Relaxed structures: I-42d CuBS2(101) on I-42d CuInSe2(101)

3 cells of CuBS2(101) on 2 of CuInSe2(101), with [11-1] along [010]; the film is strained by +2.7% and −4.8% in the plane and +1.7% along its normal. The learned potential PET-MAD placed the film on the substrate, for up to three pairs of terminations. DFT then relaxed up to 6 Å on each side of the interface, with the rest of the substrate held and the rest of the film rigid, and the same atoms of each slab alone.

The interface (30 B, 50 Cu, 20 In, 60 S and 40 Se atoms), relaxed in r2SCAN+rVV10:
200
Lattice="5.7861 0 0 0 12.9748 0 0 0 60.48" pbc="T T F"
Se 1.385 5.8 6.56
Se 4.278 12.288 6.56
Se 4.601 3.359 7.728
Se 1.708 9.846 7.728
In 3.33 1.174 7.936
In 0.437 7.661 7.936
In 2.916 5.156 8.502
In 0.023 11.643 8.502
Se 1.32 0.78 9.463
Se 4.214 7.267 9.463
Cu 5.642 2.715 9.785
Cu 2.749 9.202 9.785
Se 1.292 4.567 10.498
Se 4.185 11.055 10.498
Cu 2.911 0.029 11.127
Cu 0.018 6.517 11.127
Se 4.328 1.921 11.654
Se 1.435 8.408 11.654
In 2.893 3.944 12.449
In 0 10.431 12.449
Se 4.514 5.888 13.096
Se 1.621 12.376 13.096
In 0 1.345 13.743
In 2.893 7.833 13.743
Se 1.446 3.368 14.547
Se 4.34 9.855 14.547
Cu 0 5.234 15.038
Cu 2.893 11.721 15.038
Se 4.165 0.691 15.685
Se 1.272 7.178 15.685
Cu 2.893 2.635 16.333
Cu 0 9.123 16.333
Se 4.34 4.502 16.824
Se 1.446 10.989 16.824
In 0 0.037 17.628
In 2.893 6.524 17.628
Se 1.621 1.981 18.275
Se 4.514 8.469 18.275
In 0 3.926 18.922
In 2.893 10.413 18.922
Se 1.446 5.948 19.726
Se 4.34 12.435 19.726
Cu 2.893 1.327 20.217
Cu 0 7.814 20.217
Se 4.165 3.271 20.864
Se 1.272 9.759 20.864
Cu 2.893 5.216 21.512
Cu 0 11.703 21.512
Se 1.446 0.595 22.003
Se 4.34 7.082 22.003
In 0 2.617 22.806
In 2.893 9.104 22.806
Se 1.621 4.561 23.454
Se 4.514 11.049 23.454
In 2.893 0.018 24.101
In 0 6.506 24.101
Se 4.34 2.041 24.905
Se 1.446 8.528 24.905
Cu 2.893 3.907 25.396
Cu 0 10.395 25.396
Se 4.165 5.851 26.043
Se 1.272 12.339 26.043
Cu 2.984 7.857 26.634
Cu 5.659 1.223 26.77
Se 1.417 3.09 27.082
Se 4.368 9.71 27.246
In 0.078 5.152 27.879
In 2.903 11.747 28.01
Se 1.53 7.224 28.449
Se 4.546 0.6 28.794
In 2.878 2.55 29.167
In 5.742 9.122 29.417
Se 4.317 4.599 29.877
Cu 3.059 6.63 30.026
Se 1.685 10.966 30.265
Se 1.37 2.083 31.236
Se 4.593 7.774 31.345
Cu 2.858 9.319 31.538
Cu 0.883 12.644 31.683
Cu 5.239 3.629 31.872
Cu 3.138 1.164 32.595
Cu 4.987 9.502 32.88
Cu 1.377 4.801 33.01
S 5.158 0.404 33.175
S 3.578 4.636 33.179
S 1.381 9.093 33.217
Cu 0.428 2.411 33.723
Cu 4.353 6.716 33.676
Cu 2.297 11.034 33.794
S 0.646 6.358 34.502
S 2.526 2.115 34.617
S 4.394 10.766 34.577
B 1.495 8.134 34.833
B 3.454 3.814 34.913
B 5.239 12.495 34.864
S 3.38 7.883 35.342
S 1.365 12.279 35.36
S 5.319 3.545 35.455
B 2.477 0.797 35.999
B 0.606 5.092 35.981
B 4.432 9.409 35.967
S 4.312 0.31 36.331
S 2.462 4.659 36.33
S 0.498 8.934 36.294
Cu 1.56 10.771 37.037
Cu 5.43 2.074 37.11
Cu 3.531 6.464 37.072
S 5.608 5.805 37.622
S 3.655 10.117 37.616
S 1.727 1.483 37.651
Cu 2.683 3.435 38.162
Cu 0.754 7.76 38.162
Cu 4.612 12.085 38.162
S 4.741 3.066 38.972
S 2.812 7.391 38.972
S 0.884 11.716 38.972
B 1.772 0.436 39.282
B 5.629 4.761 39.282
B 3.7 9.086 39.282
S 3.634 0.233 39.842
S 1.705 4.558 39.842
S 5.562 8.883 39.842
B 4.729 1.762 40.396
B 2.8 6.087 40.396
B 0.871 10.412 40.396
S 0.795 1.298 40.705
S 4.652 5.622 40.705
S 2.723 9.947 40.705
Cu 1.894 3.078 41.519
Cu 5.751 7.403 41.519
Cu 3.822 11.728 41.519
S 3.993 2.477 42.053
S 2.065 6.802 42.053
S 0.136 11.127 42.053
Cu 1.078 0.12 42.589
Cu 4.935 4.445 42.589
Cu 3.006 8.77 42.589
S 1.207 4.076 43.399
S 5.064 8.401 43.399
S 3.136 12.726 43.399
B 4.024 1.446 43.709
B 2.095 5.771 43.709
B 0.166 10.096 43.709
S 0.1 1.243 44.269
S 3.957 5.568 44.269
S 2.028 9.893 44.269
B 1.195 2.772 44.823
B 5.052 7.097 44.823
B 3.123 11.422 44.823
S 3.047 2.307 45.132
S 1.118 6.632 45.132
S 4.975 10.957 45.132
Cu 4.146 4.088 45.946
Cu 2.217 8.413 45.946
Cu 0.288 12.738 45.946
S 0.459 3.487 46.48
S 4.317 7.812 46.48
S 2.388 12.137 46.48
Cu 3.329 1.13 47.016
Cu 1.401 5.455 47.016
Cu 5.258 9.78 47.016
S 5.387 0.761 47.827
S 3.459 5.086 47.827
S 1.53 9.411 47.827
B 0.49 2.456 48.136
B 4.347 6.781 48.136
B 2.418 11.106 48.136
S 2.351 2.253 48.696
S 0.423 6.578 48.696
S 4.28 10.902 48.696
B 3.447 3.792 49.249
B 1.518 8.117 49.249
B 5.376 12.442 49.249
S 5.288 3.311 49.554
S 3.36 7.636 49.554
S 1.431 11.961 49.554
Cu 2.556 0.74 50.363
Cu 0.627 5.065 50.363
Cu 4.485 9.39 50.363
S 4.66 0.181 50.908
S 2.731 4.506 50.908
S 0.802 8.831 50.908
Cu 5.504 2.203 51.492
Cu 3.575 6.528 51.492
Cu 1.646 10.853 51.492
S 1.791 1.796 52.18
S 5.649 6.121 52.18
S 3.72 10.446 52.18
B 2.798 3.498 52.578
B 0.869 7.823 52.578
B 4.727 12.148 52.578
B 2.018 0.239 53.091
B 0.09 4.564 53.091
B 3.947 8.889 53.091
S 4.584 3.236 53.295
S 2.655 7.561 53.295
S 0.726 11.886 53.295
S 1.712 4.295 53.924
S 5.569 8.62 53.924
S 3.64 12.945 53.924

The strained slab of I-42d CuBS2(101) alone (30 B, 30 Cu and 60 S atoms), relaxed in r2SCAN+rVV10:
120
Lattice="5.7861 0 0 0 12.9748 0 0 0 34.56" pbc="T T F"
S 5.573 0.158 6.846
S 3.644 4.482 6.846
S 1.716 8.807 6.846
Cu 3.786 1.23 6.957
Cu 1.857 5.554 6.956
Cu 5.714 9.879 6.957
Cu 0.328 2.15 7.738
Cu 4.185 6.475 7.737
Cu 2.257 10.799 7.738
S 2.482 2.1 8.367
S 0.553 6.425 8.367
S 4.411 10.75 8.367
B 3.421 3.809 8.637
B 1.492 8.134 8.637
B 5.349 12.459 8.637
S 5.289 3.546 9.233
S 3.36 7.871 9.233
S 1.432 12.196 9.233
B 2.518 0.748 9.784
B 0.59 5.073 9.784
B 4.447 9.398 9.784
S 4.368 0.305 10.093
S 2.439 4.629 10.093
S 0.51 8.954 10.093
Cu 5.463 2.075 10.902
Cu 3.534 6.4 10.902
Cu 1.605 10.725 10.902
S 1.768 1.476 11.431
S 5.625 5.801 11.431
S 3.696 10.126 11.431
Cu 2.714 3.439 11.962
Cu 0.785 7.764 11.962
Cu 4.643 12.089 11.962
S 4.772 3.07 12.773
S 2.843 7.395 12.773
S 0.915 11.72 12.773
B 1.803 0.44 13.082
B 5.66 4.765 13.082
B 3.732 9.09 13.082
S 3.665 0.237 13.643
S 1.736 4.562 13.643
S 5.593 8.887 13.643
B 4.76 1.766 14.197
B 2.831 6.091 14.197
B 0.902 10.416 14.197
S 0.826 1.302 14.506
S 4.683 5.627 14.506
S 2.755 9.952 14.506
Cu 1.925 3.082 15.32
Cu 5.782 7.407 15.32
Cu 3.853 11.732 15.32
S 4.024 2.482 15.854
S 2.096 6.807 15.854
S 0.167 11.131 15.854
Cu 1.109 0.124 16.39
Cu 4.966 4.449 16.39
Cu 3.037 8.774 16.39
S 1.238 4.08 17.2
S 5.095 8.405 17.2
S 3.167 12.73 17.2
B 4.055 1.45 17.51
B 2.126 5.775 17.51
B 0.197 10.1 17.51
S 0.131 1.247 18.07
S 3.988 5.572 18.07
S 2.059 9.897 18.07
B 1.226 2.776 18.624
B 5.083 7.101 18.624
B 3.154 11.426 18.624
S 3.078 2.312 18.933
S 1.149 6.637 18.933
S 5.006 10.961 18.933
Cu 4.176 4.092 19.747
Cu 2.248 8.417 19.747
Cu 0.319 12.742 19.747
S 0.49 3.492 20.281
S 4.348 7.816 20.281
S 2.419 12.141 20.281
Cu 3.361 1.134 20.817
Cu 1.432 5.459 20.817
Cu 5.289 9.784 20.817
S 5.418 0.765 21.627
S 3.49 5.09 21.627
S 1.561 9.415 21.627
B 0.521 2.46 21.937
B 4.378 6.785 21.937
B 2.449 11.11 21.937
S 2.382 2.257 22.497
S 0.454 6.582 22.497
S 4.311 10.907 22.497
B 3.478 3.796 23.05
B 1.549 8.121 23.05
B 5.407 12.446 23.05
S 5.319 3.315 23.355
S 3.391 7.64 23.355
S 1.462 11.965 23.355
Cu 2.587 0.745 24.163
Cu 0.658 5.069 24.163
Cu 4.516 9.394 24.163
S 4.691 0.185 24.708
S 2.762 4.51 24.708
S 0.833 8.835 24.708
Cu 5.535 2.207 25.293
Cu 3.606 6.532 25.293
Cu 1.677 10.857 25.293
S 1.822 1.8 25.98
S 5.68 6.125 25.98
S 3.751 10.45 25.98
B 2.829 3.503 26.379
B 0.9 7.828 26.379
B 4.758 12.153 26.379
B 2.049 0.243 26.892
B 0.121 4.568 26.892
B 3.978 8.893 26.892
S 4.615 3.241 27.096
S 2.686 7.566 27.096
S 0.757 11.89 27.096
S 1.743 4.3 27.725
S 5.6 8.624 27.725
S 3.671 12.949 27.725

The interface (30 B, 50 Cu, 20 In, 60 S and 40 Se atoms), relaxed in r2SCAN+rVV10:
200
Lattice="5.7861 0 0 0 12.9748 0 0 0 60.48" pbc="T T F"
Se 1.609 2.059 6.598
Se 4.502 8.546 6.598
Cu 0.001 0.68 7.372
Cu 2.894 7.167 7.372
Cu 0.295 3.376 7.966
Cu 3.188 9.863 7.966
Se 1.304 5.729 8.146
Se 4.197 12.217 8.146
In 2.775 1.387 8.79
In 5.669 7.874 8.79
Se 4.431 3.284 9.604
Se 1.538 9.772 9.604
In 2.871 5.309 10.194
In 5.764 11.796 10.194
Se 1.455 0.802 10.996
Se 4.348 7.289 10.996
Cu 0 2.654 11.488
Cu 2.893 9.141 11.488
Se 1.272 4.598 12.135
Se 4.165 11.085 12.135
Cu 2.893 0.055 12.783
Cu 0 6.542 12.783
Se 4.34 1.922 13.274
Se 1.446 8.409 13.274
In 2.893 3.944 14.077
In 0 10.431 14.077
Se 4.514 5.888 14.725
Se 1.621 12.376 14.725
In 0 1.345 15.372
In 2.893 7.833 15.372
Se 1.446 3.368 16.176
Se 4.34 9.855 16.176
Cu 0 5.234 16.667
Cu 2.893 11.721 16.667
Se 4.165 0.691 17.314
Se 1.272 7.178 17.314
Cu 2.893 2.635 17.962
Cu 0 9.123 17.962
Se 4.34 4.502 18.452
Se 1.446 10.989 18.452
In 0 0.037 19.256
In 2.893 6.524 19.256
Se 1.621 1.981 19.904
Se 4.514 8.469 19.904
In 0 3.926 20.551
In 2.893 10.413 20.551
Se 1.446 5.948 21.355
Se 4.34 12.435 21.355
Cu 2.893 1.327 21.846
Cu 0 7.814 21.846
Se 4.165 3.271 22.493
Se 1.272 9.759 22.493
Cu 2.893 5.216 23.14
Cu 0 11.703 23.14
Se 1.446 0.595 23.631
Se 4.34 7.082 23.631
In 0 2.617 24.435
In 2.893 9.104 24.435
Se 1.621 4.561 25.082
Se 4.514 11.049 25.082
In 2.893 0.018 25.73
In 0 6.506 25.73
Se 1.442 8.517 26.519
Se 4.351 2.034 26.56
Cu 2.897 3.906 27.045
Cu 0.011 10.372 27.005
Se 4.198 5.856 27.649
Se 1.172 12.378 27.612
Cu 2.843 7.742 28.325
Cu 5.74 1.328 28.438
Se 4.235 9.676 28.68
Se 1.544 3.092 28.896
In 0.259 5.258 29.47
In 2.767 11.662 29.519
Se 4.351 0.578 30.318
Se 1.594 7.34 30.336
In 5.479 9.097 30.857
In 2.999 2.774 31.13
Se 4.273 5.177 31.277
Se 1.403 10.863 31.554
Cu 2.054 8.607 32.509
Cu 4.284 0.196 32.714
Cu 5.763 4.676 32.9
S 4.155 9.114 33.103
S 0.528 0.938 33.174
S 2.084 4.931 33.278
Cu 1.189 11.842 33.733
Cu 2.98 2.932 33.76
Cu 5.041 7.195 33.801
S 3.345 12.009 34.404
S 1.346 7.612 34.466
S 5.13 3.297 34.596
B 4.185 10.229 34.729
B 0.328 1.631 34.896
B 2.136 5.854 34.899
S 0.259 10.496 35.281
S 4.027 6.112 35.421
S 2.187 1.838 35.51
B 1.327 8.959 35.868
B 3.283 0.29 35.955
B 5.106 4.606 36.001
S 3.176 9.452 36.199
S 5.116 0.743 36.3
S 1.161 5.085 36.341
Cu 4.241 7.657 37.048
Cu 0.397 11.903 37.032
Cu 2.307 3.349 37.114
S 4.389 3.895 37.648
S 0.564 8.26 37.562
S 2.487 12.536 37.589
Cu 5.354 1.95 38.138
Cu 1.496 6.275 38.138
Cu 3.425 10.6 38.138
S 1.626 2.319 38.949
S 3.554 6.644 38.949
S 5.483 10.969 38.949
B 2.514 0.624 39.258
B 4.442 4.949 39.258
B 0.585 9.274 39.258
S 4.376 0.827 39.818
S 0.518 5.152 39.818
S 2.447 9.477 39.818
B 1.613 3.623 40.373
B 3.542 7.948 40.373
B 5.471 12.273 40.373
S 3.466 4.087 40.681
S 5.394 8.412 40.681
S 1.537 12.737 40.681
Cu 4.564 2.307 41.496
Cu 0.707 6.632 41.496
Cu 2.636 10.957 41.496
S 0.878 2.907 42.03
S 2.807 7.232 42.03
S 4.736 11.557 42.03
Cu 1.82 0.94 42.566
Cu 3.748 5.265 42.566
Cu 5.677 9.59 42.566
S 3.878 1.309 43.376
S 0.02 5.634 43.376
S 1.949 9.959 43.376
B 0.908 3.939 43.685
B 2.837 8.264 43.685
B 4.766 12.589 43.685
S 2.77 4.142 44.246
S 4.699 8.467 44.246
S 0.841 12.792 44.246
B 3.865 2.613 44.8
B 0.008 6.938 44.8
B 1.937 11.263 44.8
S 5.717 3.077 45.109
S 1.86 7.402 45.109
S 3.789 11.727 45.109
Cu 1.03 1.297 45.923
Cu 2.959 5.622 45.923
Cu 4.888 9.947 45.923
S 3.13 1.897 46.457
S 5.059 6.222 46.457
S 1.201 10.547 46.457
Cu 0.214 4.255 46.993
Cu 2.143 8.58 46.993
Cu 4.072 12.905 46.993
S 0.343 0.299 47.803
S 2.272 4.624 47.803
S 4.201 8.949 47.803
B 3.16 2.929 48.113
B 5.089 7.254 48.113
B 1.232 11.579 48.113
S 5.022 3.132 48.673
S 1.165 7.457 48.673
S 3.093 11.782 48.673
B 0.332 1.593 49.226
B 2.26 5.918 49.226
B 4.189 10.243 49.226
S 2.173 2.074 49.531
S 4.102 6.399 49.531
S 0.244 10.723 49.531
Cu 3.298 0.32 50.339
Cu 5.227 4.644 50.339
Cu 1.369 8.969 50.339
S 5.402 0.879 50.884
S 1.544 5.204 50.884
S 3.473 9.529 50.884
Cu 2.388 3.182 51.469
Cu 4.317 7.506 51.469
Cu 0.46 11.831 51.469
S 4.462 3.589 52.156
S 0.605 7.914 52.156
S 2.533 12.239 52.156
B 5.469 1.886 52.555
B 1.611 6.211 52.555
B 3.54 10.536 52.555
B 2.76 0.821 53.067
B 4.689 5.146 53.067
B 0.832 9.471 53.067
S 1.468 2.148 53.272
S 3.397 6.473 53.272
S 5.326 10.798 53.272
S 4.382 1.089 53.901
S 0.525 5.414 53.901
S 2.454 9.739 53.901

The interface (30 B, 50 Cu, 20 In, 60 S and 40 Se atoms), relaxed in r2SCAN+rVV10:
200
Lattice="5.7861 0 0 0 12.9748 0 0 0 60.48" pbc="T T F"
Se 1.385 5.8 6.6
Se 4.278 12.288 6.6
Se 4.601 3.359 7.768
Se 1.708 9.846 7.768
In 3.33 1.174 7.976
In 0.437 7.661 7.976
In 2.916 5.156 8.542
In 0.023 11.643 8.542
Se 1.32 0.78 9.503
Se 4.214 7.267 9.503
Cu 5.642 2.715 9.825
Cu 2.749 9.202 9.825
Se 1.292 4.567 10.538
Se 4.185 11.055 10.538
Cu 2.911 0.029 11.167
Cu 0.018 6.517 11.167
Se 4.328 1.921 11.694
Se 1.435 8.408 11.694
In 2.893 3.944 12.489
In 0 10.431 12.489
Se 4.514 5.888 13.136
Se 1.621 12.376 13.136
In 0 1.345 13.783
In 2.893 7.833 13.783
Se 1.446 3.368 14.587
Se 4.34 9.855 14.587
Cu 0 5.234 15.078
Cu 2.893 11.721 15.078
Se 4.165 0.691 15.726
Se 1.272 7.178 15.726
Cu 2.893 2.635 16.373
Cu 0 9.123 16.373
Se 4.34 4.502 16.864
Se 1.446 10.989 16.864
In 0 0.037 17.668
In 2.893 6.524 17.668
Se 1.621 1.981 18.315
Se 4.514 8.469 18.315
In 0 3.926 18.962
In 2.893 10.413 18.962
Se 1.446 5.948 19.766
Se 4.34 12.435 19.766
Cu 2.893 1.327 20.257
Cu 0 7.814 20.257
Se 4.165 3.271 20.904
Se 1.272 9.759 20.904
Cu 2.893 5.216 21.552
Cu 0 11.703 21.552
Se 1.446 0.595 22.043
Se 4.34 7.082 22.043
In 0 2.617 22.846
In 2.893 9.104 22.846
Se 1.621 4.561 23.494
Se 4.514 11.049 23.494
In 2.893 0.018 24.141
In 0 6.506 24.141
Se 4.34 2.041 24.945
Se 1.446 8.528 24.945
Cu 2.893 3.907 25.436
Cu 0 10.395 25.436
Se 4.165 5.851 26.083
Se 1.272 12.339 26.083
Cu 2.866 7.782 26.744
Cu 5.775 1.29 26.752
Se 4.29 9.68 27.141
Se 1.482 3.135 27.252
In 0.021 5.16 27.977
In 2.892 11.695 28.024
Se 4.514 0.664 28.724
Se 1.553 7.141 28.658
In 5.685 9.102 29.268
In 2.912 2.636 29.387
Se 1.256 11.198 30
Se 4.465 4.608 30.166
Cu 3.233 6.67 30.23
Cu 5.54 0.071 30.837
Se 4.115 8.609 31.181
Se 1.703 1.417 31.373
Cu 5.584 2.928 31.385
Cu 2.754 10.394 31.686
S 2.618 3.979 32.932
S 4.611 12.498 32.867
S 0.905 8.064 33.121
B 1.816 2.313 33.285
B 3.767 10.943 33.49
S 5.648 2.437 33.699
S 3.832 6.671 33.746
S 1.864 11.039 33.689
B 5.689 6.74 33.937
B 4.625 0.894 34.266
B 0.852 9.487 34.346
B 2.797 5.159 34.411
S 2.776 1.336 34.634
S 4.752 9.949 34.696
S 0.884 5.519 34.826
Cu 3.665 8.163 35.432
Cu 1.695 12.55 35.428
Cu 5.532 3.754 35.481
S 5.381 0.153 35.951
S 1.58 8.805 36.027
S 3.489 4.42 36.05
Cu 2.522 2.46 36.536
Cu 0.604 6.856 36.561
Cu 4.473 11.16 36.559
S 4.324 7.186 37.349
S 2.394 11.521 37.322
S 0.482 2.838 37.357
B 5.37 1.152 37.648
B 3.451 5.48 37.661
B 1.529 9.821 37.662
S 3.516 1.373 38.22
S 1.588 5.697 38.22
S 5.445 10.022 38.22
B 0.492 4.168 38.774
B 4.35 8.493 38.774
B 2.421 12.818 38.774
S 0.569 0.308 39.083
S 4.426 4.633 39.083
S 2.498 8.958 39.083
Cu 3.328 2.852 39.897
Cu 1.399 7.177 39.897
Cu 5.256 11.502 39.897
S 1.228 3.453 40.431
S 5.085 7.778 40.431
S 3.156 12.103 40.431
Cu 0.286 1.485 40.967
Cu 4.144 5.81 40.967
Cu 2.215 10.135 40.967
S 4.014 1.854 41.778
S 2.086 6.179 41.778
S 0.157 10.504 41.778
B 3.126 0.159 42.087
B 1.198 4.484 42.087
B 5.055 8.809 42.087
S 1.264 0.363 42.647
S 5.122 4.688 42.647
S 3.193 9.012 42.647
B 4.027 3.158 43.202
B 2.098 7.483 43.202
B 0.169 11.808 43.202
S 2.175 3.623 43.51
S 0.246 7.948 43.51
S 4.103 12.273 43.51
Cu 1.076 1.842 44.324
Cu 4.933 6.167 44.324
Cu 3.004 10.492 44.324
S 4.762 2.443 44.858
S 2.833 6.768 44.858
S 0.905 11.093 44.858
Cu 3.82 0.475 45.394
Cu 1.892 4.8 45.394
Cu 5.749 9.125 45.394
S 1.762 0.844 46.205
S 5.62 5.169 46.205
S 3.691 9.494 46.205
B 4.732 3.474 46.514
B 2.803 7.799 46.514
B 0.874 12.124 46.514
S 2.87 3.678 47.074
S 0.941 8.002 47.074
S 4.798 12.327 47.074
B 1.775 2.148 47.629
B 5.632 6.473 47.629
B 3.703 10.798 47.629
S 5.709 2.613 47.938
S 3.78 6.938 47.938
S 1.851 11.263 47.938
Cu 4.61 0.832 48.752
Cu 2.681 5.157 48.752
Cu 0.752 9.482 48.752
S 2.514 1.435 49.286
S 0.586 5.76 49.286
S 4.443 10.085 49.286
Cu 5.422 3.797 49.802
Cu 3.494 8.122 49.802
Cu 1.565 12.447 49.802
S 3.375 4.155 50.636
S 1.446 8.48 50.636
S 5.303 12.805 50.636
B 2.468 2.475 50.933
B 0.539 6.8 50.933
B 4.397 11.125 50.933
S 0.602 2.683 51.482
S 4.46 7.008 51.482
S 2.531 11.333 51.482
B 5.338 1.123 52.088
B 3.409 5.448 52.088
B 1.48 9.773 52.088
S 3.438 1.552 52.346
S 1.509 5.877 52.346
S 5.366 10.202 52.346
Cu 0.101 4.254 52.956
Cu 3.958 8.579 52.956
Cu 2.03 12.904 52.956
Cu 3.684 3.104 53.755
Cu 1.755 7.429 53.755
Cu 5.612 11.754 53.755
S 0.207 0.834 53.879
S 4.064 5.159 53.879
S 2.135 9.483 53.879

The strained slab of I-42d CuBS2(101) alone (30 B, 30 Cu and 60 S atoms), relaxed in r2SCAN+rVV10:
120
Lattice="5.7861 0 0 0 12.9748 0 0 0 34.56" pbc="T T F"
S 2.623 3.834 6.845
S 0.694 8.159 6.846
S 4.552 12.484 6.845
S 5.69 2.358 7.475
S 3.762 6.682 7.475
S 1.833 11.008 7.475
B 1.756 2.45 7.687
B 5.613 6.775 7.687
B 3.685 11.099 7.686
B 4.696 0.853 8.182
B 2.767 5.178 8.183
B 0.839 9.504 8.183
S 2.775 1.252 8.601
S 0.846 5.576 8.601
S 4.704 9.901 8.601
Cu 5.556 3.759 9.248
Cu 3.628 8.084 9.248
Cu 1.7 12.409 9.248
S 5.418 0.132 9.849
S 3.489 4.457 9.849
S 1.56 8.782 9.849
Cu 2.513 2.512 10.404
Cu 0.584 6.837 10.404
Cu 4.442 11.161 10.404
S 0.45 2.85 11.191
S 4.307 7.175 11.191
S 2.379 11.5 11.191
B 5.37 1.149 11.502
B 3.441 5.474 11.502
B 1.513 9.799 11.502
S 3.501 1.363 12.066
S 1.572 5.688 12.066
S 5.429 10.013 12.066
B 0.477 4.159 12.62
B 4.334 8.483 12.62
B 2.405 12.808 12.62
S 0.553 0.298 12.929
S 4.411 4.623 12.929
S 2.482 8.948 12.929
Cu 3.312 2.843 13.743
Cu 1.383 7.168 13.743
Cu 5.24 11.492 13.743
S 1.212 3.443 14.277
S 5.069 7.768 14.277
S 3.141 12.093 14.277
Cu 0.271 1.476 14.813
Cu 4.128 5.801 14.813
Cu 2.199 10.126 14.813
S 3.999 1.845 15.624
S 2.07 6.17 15.624
S 0.141 10.494 15.624
B 3.11 0.15 15.933
B 1.182 4.475 15.933
B 5.039 8.8 15.933
S 1.249 0.353 16.493
S 5.106 4.678 16.493
S 3.177 9.003 16.493
B 4.011 3.149 17.048
B 2.082 7.473 17.048
B 0.153 11.798 17.048
S 2.159 3.613 17.356
S 0.23 7.938 17.356
S 4.088 12.263 17.356
Cu 1.06 1.833 18.17
Cu 4.917 6.158 18.17
Cu 2.989 10.483 18.17
S 4.746 2.433 18.704
S 2.817 6.758 18.704
S 0.889 11.083 18.704
Cu 3.805 0.466 19.24
Cu 1.876 4.791 19.24
Cu 5.733 9.116 19.24
S 1.747 0.835 20.051
S 5.604 5.16 20.051
S 3.675 9.484 20.051
B 4.716 3.465 20.36
B 2.787 7.79 20.36
B 0.859 12.114 20.36
S 2.854 3.668 20.92
S 0.925 7.993 20.92
S 4.783 12.318 20.92
B 1.759 2.139 21.475
B 5.616 6.464 21.475
B 3.688 10.789 21.475
S 5.693 2.603 21.784
S 3.764 6.928 21.784
S 1.836 11.253 21.784
Cu 4.594 0.823 22.598
Cu 2.665 5.148 22.598
Cu 0.737 9.473 22.598
S 2.498 1.425 23.132
S 0.57 5.75 23.132
S 4.427 10.075 23.132
Cu 5.407 3.787 23.648
Cu 3.478 8.112 23.648
Cu 1.549 12.437 23.648
S 3.359 4.145 24.482
S 1.43 8.47 24.482
S 5.288 12.795 24.482
B 2.452 2.465 24.779
B 0.524 6.79 24.779
B 4.381 11.115 24.779
S 0.587 2.673 25.328
S 4.444 6.998 25.328
S 2.515 11.323 25.328
B 5.322 1.114 25.934
B 3.393 5.439 25.934
B 1.465 9.764 25.934
S 3.422 1.543 26.192
S 1.493 5.868 26.192
S 5.351 10.193 26.192
Cu 0.085 4.245 26.802
Cu 3.943 8.57 26.802
Cu 2.014 12.895 26.802
Cu 3.668 3.094 27.601
Cu 1.739 7.419 27.601
Cu 5.597 11.744 27.601
S 0.191 0.824 27.725
S 4.048 5.149 27.725
S 2.119 9.474 27.725
